Relaxed structures from a DFT study of the reaction Si-H* + ZrCl4 → Si-ZrCl3* + HCl (ligand exchange on a hydrogen-ended surface) on Si0.5Ge0.5(100)-(2×1), with one H on each dimer atom

They can include metastable forms and reference structures, such as a clean host or a free molecule. Learned potentials proposed many of the starting structures, and made any amorphous part.

A slab (Cl4Ge28H24Si28Zr), relaxed in r2SCAN+rVV10 with the first 32 atoms held:
85
Lattice="11.0667 0 0 0 11.0667 0 0 0 27.5" pbc="T T F"
H 3.598 0.842 6.015
H 9.121 0.841 6.005
H 4.704 1.916 6.021
H 10.257 1.954 6.036
H 0.807 3.582 6.037
H 6.372 3.599 6.016
H 1.93 4.685 6.029
H 7.483 4.721 6.046
H 9.133 6.326 6.044
H 3.584 6.371 6
H 4.724 7.489 6.036
H 10.237 7.505 6.044
H 0.831 9.102 6.049
H 6.342 9.119 6.042
H 1.928 10.234 6.016
H 7.467 10.225 6.018
Ge 2.767 0 6.959
Ge 8.3 0 6.959
Si 0 2.767 6.959
Ge 5.533 2.767 6.959
Ge 2.767 5.533 6.959
Si 8.3 5.533 6.959
Si 0 8.3 6.959
Si 5.533 8.3 6.959
Si 1.383 1.383 8.343
Ge 6.917 1.383 8.343
Si 4.15 4.15 8.343
Ge 9.683 4.15 8.343
Si 1.383 6.917 8.343
Si 6.917 6.917 8.343
Ge 4.15 9.683 8.343
Ge 9.683 9.683 8.343
Si 2.723 2.807 9.676
Si 0.049 5.513 9.702
Ge 5.535 5.532 9.72
Ge 2.753 8.279 9.742
Si 8.258 8.304 9.689
Si 5.548 11.048 9.713
Ge 11.064 0.047 9.76
Ge 8.335 2.738 9.786
Ge 4.118 1.385 10.985
Ge 9.663 6.899 10.986
Si 1.362 4.126 11.135
Si 6.938 4.161 11.057
Si 1.394 9.705 11.056
Si 9.718 1.398 11.233
Ge 4.163 6.918 11.217
Ge 6.907 9.671 11.168
Ge 5.542 2.771 12.361
Si 8.284 5.537 12.358
Ge 11.05 8.327 12.361
Si 2.767 11.059 12.358
Si 0.032 2.767 12.589
Ge 2.728 5.49 12.607
Si 5.539 8.306 12.632
Ge 8.339 11.065 12.64
Si 1.469 1.305 13.832
Si 6.988 6.838 13.831
Si 4.087 9.774 13.83
Ge 6.832 1.441 13.942
Ge 4.225 4.074 13.931
Ge 9.629 4.236 13.868
Ge 1.284 6.981 13.917
Si 9.761 9.598 13.916
Si 0.529 10.565 15.014
Si 5 0.448 15.107
Ge 3.286 2.175 15.147
Si 6.048 5.091 15.099
Si 10.527 6.054 15.134
Ge 8.794 7.763 15.12
Ge 2.282 8.857 15.118
Ge 7.753 3.343 15.162
H 0.202 10.959 16.437
H 5.321 0.031 16.501
H 5.7 5.505 16.49
H 10.871 5.7 16.539
H 2.917 2.52 16.592
H 8.119 3.036 16.623
H 8.365 8.092 16.553
H 2.654 8.542 16.574
Cl 0.087 2.758 17.12
Cl 8.357 10.999 17.085
Zr 10.145 0.947 18.213
Cl 0.573 10.515 19.199
Cl 9.098 1.961 20.024

A slab (Cl4Ge28H24Si28Zr), relaxed in r2SCAN+rVV10 with the first 32 atoms held:
85
Lattice="11.0667 0 0 0 11.0667 0 0 0 27.5" pbc="T T F"
H 3.598 0.842 6.015
H 9.121 0.841 6.005
H 4.704 1.916 6.021
H 10.257 1.954 6.036
H 0.807 3.582 6.037
H 6.372 3.599 6.016
H 1.93 4.685 6.029
H 7.483 4.721 6.046
H 9.133 6.326 6.044
H 3.584 6.371 6
H 4.724 7.489 6.036
H 10.237 7.505 6.044
H 0.831 9.102 6.049
H 6.342 9.119 6.042
H 1.928 10.234 6.016
H 7.467 10.225 6.018
Ge 2.767 0 6.959
Ge 8.3 0 6.959
Si 0 2.767 6.959
Ge 5.533 2.767 6.959
Ge 2.767 5.533 6.959
Si 8.3 5.533 6.959
Si 0 8.3 6.959
Si 5.533 8.3 6.959
Si 1.383 1.383 8.343
Ge 6.917 1.383 8.343
Si 4.15 4.15 8.343
Ge 9.683 4.15 8.343
Si 1.383 6.917 8.343
Si 6.917 6.917 8.343
Ge 4.15 9.683 8.343
Ge 9.683 9.683 8.343
Si 2.723 2.806 9.675
Si 0.05 5.511 9.704
Ge 5.534 5.534 9.719
Ge 2.754 8.279 9.741
Si 8.258 8.302 9.689
Si 5.548 11.047 9.715
Ge 11.066 0.047 9.759
Ge 8.335 2.742 9.786
Ge 4.113 1.383 10.985
Ge 9.664 6.896 10.989
Si 1.363 4.124 11.139
Si 6.934 4.164 11.057
Si 1.399 9.706 11.055
Si 9.721 1.402 11.229
Ge 4.163 6.918 11.218
Ge 6.907 9.666 11.169
Ge 5.535 2.775 12.354
Si 8.276 5.542 12.363
Ge 11.055 8.326 12.355
Si 2.764 11.062 12.364
Si 0.041 2.76 12.595
Ge 2.733 5.484 12.61
Si 5.535 8.305 12.638
Ge 8.345 11.063 12.627
Si 1.464 1.289 13.849
Si 6.981 6.839 13.847
Si 4.081 9.773 13.833
Ge 6.83 1.438 13.917
Ge 4.229 4.072 13.941
Ge 9.615 4.219 13.864
Ge 1.304 6.993 13.919
Si 9.788 9.617 13.9
Si 5.009 0.448 15.1
Si 6.054 5.08 15.118
Si 10.498 6.081 15.067
Ge 8.781 7.814 15.111
Ge 2.272 8.877 15.13
Si 0.511 10.583 15.083
Ge 3.284 2.172 15.151
Ge 7.751 3.319 15.168
H 5.37 0.034 16.487
H 5.697 5.488 16.508
H 10.867 5.71 16.482
H 8.387 8.183 16.545
H 0.155 10.963 16.479
H 2.912 2.516 16.597
H 8.133 2.946 16.605
H 2.678 8.53 16.569
Cl 0.076 2.896 17.263
Cl 8.601 5.656 18.395
Zr 10.764 4.784 18.602
Cl 1.447 6.339 18.653
Cl 10.776 3.905 20.754

A slab (Cl4Ge28H24Si28Zr), relaxed in r2SCAN+rVV10 with the first 32 atoms held:
85
Lattice="11.0667 0 0 0 11.0667 0 0 0 27.5" pbc="T T F"
H 3.598 0.842 6.015
H 9.121 0.841 6.006
H 4.704 1.916 6.021
H 10.257 1.954 6.036
H 0.807 3.582 6.037
H 6.372 3.599 6.017
H 1.93 4.685 6.029
H 7.483 4.721 6.046
H 9.133 6.326 6.044
H 3.584 6.371 6
H 4.724 7.488 6.036
H 10.237 7.505 6.044
H 0.831 9.102 6.049
H 6.342 9.119 6.042
H 1.928 10.234 6.017
H 7.467 10.225 6.018
Ge 2.767 0 6.959
Ge 8.3 0 6.959
Si 0 2.767 6.959
Ge 5.533 2.767 6.959
Ge 2.767 5.533 6.959
Si 8.3 5.533 6.959
Si 0 8.3 6.959
Si 5.533 8.3 6.959
Si 1.383 1.383 8.343
Ge 6.917 1.383 8.343
Si 4.15 4.15 8.343
Ge 9.683 4.15 8.343
Si 1.383 6.917 8.343
Si 6.917 6.917 8.343
Ge 4.15 9.683 8.343
Ge 9.683 9.683 8.343
Si 2.725 2.809 9.675
Si 0.051 5.513 9.704
Ge 5.532 5.533 9.72
Ge 2.752 8.276 9.741
Si 8.259 8.303 9.689
Si 5.55 11.048 9.715
Ge 11.064 0.045 9.759
Ge 8.332 2.74 9.786
Ge 4.119 1.387 10.984
Ge 9.667 6.901 10.989
Si 1.37 4.131 11.138
Si 6.93 4.16 11.058
Si 1.395 9.701 11.054
Si 9.716 1.399 11.228
Ge 4.158 6.915 11.221
Ge 6.907 9.667 11.169
Si 2.769 11.058 12.348
Ge 5.531 2.779 12.369
Si 8.278 5.541 12.351
Ge 11.052 8.329 12.369
Si 0.043 2.762 12.577
Ge 2.733 5.487 12.629
Si 5.533 8.302 12.632
Ge 8.342 11.062 12.635
Si 1.462 1.284 13.818
Ge 9.626 4.224 13.846
Si 6.979 6.832 13.831
Si 4.083 9.776 13.823
Ge 6.831 1.44 13.929
Ge 1.305 7.004 13.937
Si 9.781 9.617 13.917
Ge 4.225 4.07 13.968
Si 5.002 0.446 15.102
Ge 3.263 2.157 15.15
Si 6.07 5.077 15.121
Si 10.496 6.082 15.073
Ge 8.766 7.801 15.111
Ge 2.273 8.901 15.131
Si 0.509 10.602 15.079
Ge 7.775 3.321 15.167
H 5.353 0.023 16.489
H 5.749 5.5 16.514
H 10.802 5.647 16.488
H 8.335 8.138 16.542
H 0.169 11.028 16.468
H 2.834 2.455 16.591
H 8.192 2.974 16.604
H 2.703 8.577 16.567
Cl 2.627 5.427 17.128
Cl 11.002 8.101 18.192
Zr 0.82 5.956 18.527
Cl 10.339 4.234 18.852
Cl 1.842 6.146 20.606

A slab (Cl3Ge28H23Si28Zr), relaxed in r2SCAN+rVV10 with the first 32 atoms held:
83
Lattice="11.0667 0 0 0 11.0667 0 0 0 27.5" pbc="T T F"
H 3.598 0.842 6.015
H 9.121 0.841 6.005
H 4.704 1.916 6.021
H 10.257 1.954 6.036
H 0.807 3.582 6.037
H 6.372 3.599 6.017
H 1.93 4.685 6.029
H 7.483 4.721 6.046
H 9.133 6.326 6.044
H 3.584 6.371 6
H 4.724 7.489 6.036
H 10.237 7.505 6.044
H 0.831 9.102 6.049
H 6.342 9.119 6.042
H 1.928 10.234 6.017
H 7.467 10.225 6.018
Ge 2.767 0 6.959
Ge 8.3 0 6.959
Si 0 2.767 6.959
Ge 5.533 2.767 6.959
Ge 2.767 5.533 6.959
Si 8.3 5.533 6.959
Si 0 8.3 6.959
Si 5.533 8.3 6.959
Si 1.383 1.383 8.343
Ge 6.917 1.383 8.343
Si 4.15 4.15 8.343
Ge 9.683 4.15 8.343
Si 1.383 6.917 8.343
Si 6.917 6.917 8.343
Ge 4.15 9.683 8.343
Ge 9.683 9.683 8.343
Si 2.724 2.807 9.676
Si 0.051 5.513 9.703
Ge 5.532 5.535 9.721
Ge 2.754 8.278 9.74
Si 8.259 8.302 9.69
Si 5.551 11.044 9.713
Ge 11.065 0.045 9.761
Ge 8.332 2.742 9.785
Ge 4.115 1.377 10.981
Ge 9.668 6.9 10.987
Si 1.367 4.13 11.137
Si 6.933 4.164 11.057
Si 1.396 9.7 11.055
Si 9.715 1.401 11.227
Ge 4.161 6.92 11.222
Ge 6.905 9.665 11.172
Ge 5.54 2.767 12.354
Si 8.278 5.545 12.356
Ge 11.059 8.322 12.364
Si 2.769 11.053 12.356
Si 0.034 2.767 12.579
Ge 2.727 5.498 12.621
Si 5.533 8.306 12.645
Ge 8.341 11.062 12.632
Si 1.458 1.29 13.815
Si 6.988 6.838 13.841
Si 4.08 9.775 13.845
Ge 6.825 1.437 13.932
Ge 4.233 4.071 13.93
Ge 9.63 4.245 13.851
Ge 1.286 6.989 13.942
Si 9.782 9.61 13.903
Si 4.994 0.457 15.113
Ge 3.26 2.177 15.137
Si 6.056 5.092 15.147
Si 10.517 6.055 15.138
Ge 8.798 7.789 15.111
Ge 2.256 8.89 15.129
Si 0.503 10.601 15.065
Ge 7.775 3.324 15.161
H 5.346 0.056 16.506
H 10.831 5.655 16.539
H 8.391 8.167 16.542
H 0.155 11.014 16.457
H 2.831 2.506 16.574
H 8.184 2.981 16.603
H 2.642 8.574 16.581
Cl 2.768 5.505 17.429
Zr 5.074 5.851 17.529
Cl 5.601 8.107 17.757
Cl 6.123 4.488 19.091

A slab (Cl3Ge28H23Si28Zr), relaxed in r2SCAN+rVV10 with the first 32 atoms held:
83
Lattice="11.0667 0 0 0 11.0667 0 0 0 27.5" pbc="T T F"
H 3.598 0.842 6.015
H 9.121 0.841 6.005
H 4.704 1.916 6.021
H 10.257 1.954 6.036
H 0.807 3.582 6.037
H 6.372 3.599 6.017
H 1.93 4.685 6.029
H 7.483 4.721 6.046
H 9.133 6.326 6.044
H 3.584 6.371 6
H 4.724 7.489 6.036
H 10.237 7.505 6.044
H 0.831 9.102 6.049
H 6.342 9.119 6.042
H 1.928 10.234 6.017
H 7.467 10.225 6.018
Ge 2.767 0 6.959
Ge 8.3 0 6.959
Si 0 2.767 6.959
Ge 5.533 2.767 6.959
Ge 2.767 5.533 6.959
Si 8.3 5.533 6.959
Si 0 8.3 6.959
Si 5.533 8.3 6.959
Si 1.383 1.383 8.343
Ge 6.917 1.383 8.343
Si 4.15 4.15 8.343
Ge 9.683 4.15 8.343
Si 1.383 6.917 8.343
Si 6.917 6.917 8.343
Ge 4.15 9.683 8.343
Ge 9.683 9.683 8.343
Si 2.725 2.807 9.675
Si 0.051 5.512 9.703
Ge 5.533 5.533 9.723
Ge 2.753 8.277 9.741
Si 8.26 8.302 9.687
Si 5.551 11.044 9.713
Ge 11.063 0.047 9.761
Ge 8.329 2.743 9.787
Ge 4.115 1.377 10.979
Ge 9.668 6.902 10.984
Si 1.369 4.129 11.136
Si 6.933 4.164 11.065
Si 1.395 9.7 11.053
Si 9.712 1.403 11.23
Ge 4.163 6.921 11.223
Ge 6.907 9.664 11.169
Ge 5.533 2.766 12.359
Si 8.284 5.547 12.357
Ge 11.052 8.327 12.36
Si 2.768 11.053 12.352
Si 0.037 2.766 12.579
Ge 2.725 5.499 12.617
Si 5.533 8.308 12.646
Ge 8.34 11.059 12.635
Si 1.458 1.287 13.815
Si 7 6.846 13.841
Si 4.076 9.776 13.843
Ge 6.811 1.423 13.932
Ge 4.218 4.063 13.935
Ge 9.645 4.256 13.853
Ge 1.284 6.995 13.93
Si 9.785 9.612 13.909
Si 4.981 0.454 15.127
Ge 3.245 2.177 15.15
Ge 7.764 3.331 15.12
Si 6.032 5.11 15.12
Si 10.526 6.065 15.147
Ge 8.8 7.797 15.124
Ge 2.262 8.88 15.13
Si 0.509 10.597 15.072
H 5.341 0.033 16.511
H 10.882 5.663 16.537
H 8.358 8.188 16.54
H 0.162 11.011 16.464
H 2.796 2.526 16.574
H 8.149 3.005 16.585
H 2.657 8.539 16.574
Zr 6.103 5.023 17.779
Cl 5.386 2.88 18.368
Cl 8.244 5.636 18.48
Cl 4.545 6.606 18.466

A slab (Cl3Ge28H23Si28Zr), relaxed in r2SCAN+rVV10 with the first 32 atoms held:
83
Lattice="11.0667 0 0 0 11.0667 0 0 0 27.5" pbc="T T F"
H 3.598 0.842 6.015
H 9.121 0.841 6.005
H 4.704 1.916 6.021
H 10.257 1.954 6.036
H 0.807 3.582 6.037
H 6.372 3.599 6.017
H 1.93 4.685 6.029
H 7.483 4.721 6.046
H 9.133 6.326 6.044
H 3.584 6.371 6
H 4.724 7.489 6.036
H 10.237 7.505 6.044
H 0.831 9.102 6.049
H 6.342 9.119 6.042
H 1.928 10.234 6.017
H 7.467 10.225 6.018
Ge 2.767 0 6.959
Ge 8.3 0 6.959
Si 0 2.767 6.959
Ge 5.533 2.767 6.959
Ge 2.767 5.533 6.959
Si 8.3 5.533 6.959
Si 0 8.3 6.959
Si 5.533 8.3 6.959
Si 1.383 1.383 8.343
Ge 6.917 1.383 8.343
Si 4.15 4.15 8.343
Ge 9.683 4.15 8.343
Si 1.383 6.917 8.343
Si 6.917 6.917 8.343
Ge 4.15 9.683 8.343
Ge 9.683 9.683 8.343
Si 2.724 2.807 9.674
Si 0.05 5.512 9.706
Ge 5.532 5.534 9.72
Ge 2.754 8.278 9.74
Si 8.26 8.3 9.688
Si 5.551 11.045 9.715
Ge 11.063 0.049 9.759
Ge 8.333 2.741 9.786
Ge 4.118 1.384 10.981
Ge 9.666 6.9 10.992
Si 1.399 9.707 11.05
Si 1.368 4.126 11.138
Si 6.931 4.161 11.057
Si 9.715 1.401 11.231
Ge 4.16 6.918 11.223
Ge 6.909 9.662 11.17
Ge 5.533 2.774 12.36
Si 8.275 5.541 12.358
Ge 11.054 8.335 12.358
Si 2.771 11.058 12.352
Si 0.042 2.761 12.586
Ge 2.731 5.485 12.621
Si 5.538 8.302 12.64
Ge 8.342 11.058 12.634
Si 1.465 1.283 13.826
Si 6.98 6.823 13.847
Si 4.083 9.774 13.829
Ge 6.824 1.432 13.922
Ge 9.621 4.229 13.851
Ge 1.286 6.996 13.919
Si 9.795 9.618 13.914
Ge 4.229 4.069 13.952
Si 4.996 0.451 15.106
Ge 3.263 2.172 15.15
Si 6.066 5.063 15.127
Ge 8.802 7.782 15.093
Ge 2.277 8.875 15.125
Si 0.522 10.591 15.085
Ge 7.772 3.304 15.162
Si 10.544 6.025 15.157
H 5.355 0.033 16.493
H 5.712 5.479 16.515
H 8.372 8.158 16.525
H 0.174 11.013 16.473
H 2.841 2.507 16.587
H 8.188 2.933 16.592
H 2.704 8.527 16.557
Zr 10.586 6.037 17.819
Cl 1.128 4.473 18.427
Cl 0.147 8.209 18.4
Cl 8.45 5.401 18.508

A slab (Cl3Ge28H23Si28Zr), relaxed in r2SCAN+rVV10 with the first 32 atoms held:
83
Lattice="11.0667 0 0 0 11.0667 0 0 0 27.5" pbc="T T F"
H 3.598 0.842 6.015
H 9.121 0.841 6.006
H 4.704 1.916 6.021
H 10.257 1.954 6.036
H 0.807 3.582 6.037
H 6.372 3.599 6.017
H 1.93 4.685 6.029
H 7.483 4.721 6.046
H 9.133 6.326 6.044
H 3.584 6.371 6
H 4.724 7.488 6.036
H 10.237 7.505 6.044
H 0.831 9.102 6.049
H 6.342 9.119 6.042
H 1.928 10.234 6.017
H 7.467 10.225 6.018
Ge 2.767 0 6.959
Ge 8.3 0 6.959
Si 0 2.767 6.959
Ge 5.533 2.767 6.959
Ge 2.767 5.533 6.959
Si 8.3 5.533 6.959
Si 0 8.3 6.959
Si 5.533 8.3 6.959
Si 1.383 1.383 8.343
Ge 6.917 1.383 8.343
Si 4.15 4.15 8.343
Ge 9.683 4.15 8.343
Si 1.383 6.917 8.343
Si 6.917 6.917 8.343
Ge 4.15 9.683 8.343
Ge 9.683 9.683 8.343
Si 2.725 2.809 9.674
Si 0.051 5.514 9.703
Ge 5.531 5.534 9.723
Ge 2.753 8.278 9.742
Si 8.259 8.303 9.689
Si 5.552 11.043 9.712
Ge 11.063 0.045 9.761
Ge 8.331 2.743 9.786
Ge 4.115 1.377 10.976
Ge 9.667 6.902 10.988
Si 1.372 4.133 11.136
Si 6.932 4.164 11.062
Si 1.393 9.698 11.055
Si 9.713 1.401 11.228
Ge 4.159 6.919 11.225
Ge 6.906 9.664 11.171
Si 2.765 11.057 12.349
Ge 5.541 2.757 12.354
Si 8.276 5.548 12.357
Ge 11.058 8.32 12.369
Si 0.037 2.771 12.572
Ge 2.727 5.498 12.629
Si 5.53 8.308 12.644
Ge 8.341 11.058 12.633
Si 1.456 1.292 13.809
Ge 9.639 4.252 13.842
Si 6.992 6.848 13.845
Si 4.076 9.782 13.835
Ge 6.824 1.429 13.935
Ge 4.238 4.064 13.93
Si 9.782 9.61 13.907
Ge 1.288 6.993 13.952
Si 4.99 0.453 15.117
Ge 3.254 2.172 15.138
Ge 7.791 3.32 15.142
Si 6.07 5.089 15.128
Si 10.515 6.057 15.144
Ge 8.796 7.794 15.125
Ge 2.259 8.9 15.129
Si 0.503 10.608 15.064
H 5.339 0.031 16.505
H 10.83 5.646 16.542
H 0.157 11.026 16.454
H 2.807 2.51 16.568
H 8.217 2.983 16.581
H 8.369 8.171 16.55
H 2.663 8.603 16.579
Cl 2.837 5.708 17.415
Zr 5.099 5.161 17.61
Cl 5.468 3.009 18.432
Cl 6.318 6.796 18.723

A slab (Cl3Ge28H23Si28Zr), relaxed in r2SCAN+rVV10 with the first 32 atoms held:
83
Lattice="11.0667 0 0 0 11.0667 0 0 0 27.5" pbc="T T F"
H 3.598 0.842 6.015
H 9.121 0.841 6.005
H 4.704 1.916 6.021
H 10.257 1.954 6.036
H 0.807 3.582 6.037
H 6.372 3.599 6.017
H 1.93 4.685 6.029
H 7.483 4.721 6.046
H 9.133 6.326 6.044
H 3.584 6.371 6
H 4.724 7.489 6.036
H 10.237 7.505 6.044
H 0.831 9.102 6.049
H 6.342 9.119 6.042
H 1.928 10.234 6.017
H 7.467 10.225 6.018
Ge 2.767 0 6.959
Ge 8.3 0 6.959
Si 0 2.767 6.959
Ge 5.533 2.767 6.959
Ge 2.767 5.533 6.959
Si 8.3 5.533 6.959
Si 0 8.3 6.959
Si 5.533 8.3 6.959
Si 1.383 1.383 8.343
Ge 6.917 1.383 8.343
Si 4.15 4.15 8.343
Ge 9.683 4.15 8.343
Si 1.383 6.917 8.343
Si 6.917 6.917 8.343
Ge 4.15 9.683 8.343
Ge 9.683 9.683 8.343
Si 2.725 2.807 9.675
Si 0.052 5.512 9.705
Ge 5.533 5.533 9.722
Ge 2.754 8.276 9.74
Si 8.259 8.301 9.687
Si 5.55 11.047 9.715
Ge 11.063 0.05 9.757
Ge 8.331 2.741 9.787
Ge 4.12 1.387 10.985
Ge 9.666 6.9 10.988
Si 1.399 9.708 11.046
Si 1.37 4.128 11.138
Si 6.932 4.161 11.062
Si 9.715 1.4 11.23
Ge 4.158 6.914 11.223
Ge 6.908 9.664 11.168
Si 2.772 11.056 12.349
Ge 5.53 2.78 12.371
Si 8.282 5.541 12.357
Ge 11.048 8.342 12.351
Si 0.044 2.761 12.583
Ge 2.729 5.486 12.628
Si 5.537 8.299 12.635
Ge 8.34 11.059 12.634
Si 1.464 1.279 13.82
Si 6.984 6.826 13.838
Si 4.083 9.769 13.825
Ge 6.827 1.435 13.928
Ge 9.628 4.225 13.854
Ge 1.27 6.996 13.91
Si 9.785 9.615 13.913
Ge 4.222 4.07 13.97
Si 5 0.442 15.104
Ge 3.263 2.155 15.15
Si 6.07 5.071 15.123
Ge 8.788 7.786 15.105
Ge 2.268 8.878 15.114
Si 0.514 10.593 15.078
Ge 7.775 3.312 15.166
Si 10.521 6.037 15.159
H 5.353 0.022 16.491
H 5.746 5.494 16.516
H 8.348 8.157 16.53
H 0.173 11.013 16.468
H 2.831 2.456 16.59
H 8.184 2.962 16.605
H 2.687 8.54 16.553
Cl 2.636 5.343 17.472
Zr 0.389 5.95 17.655
Cl 0.056 8.116 18.455
Cl 10.173 4.355 18.757
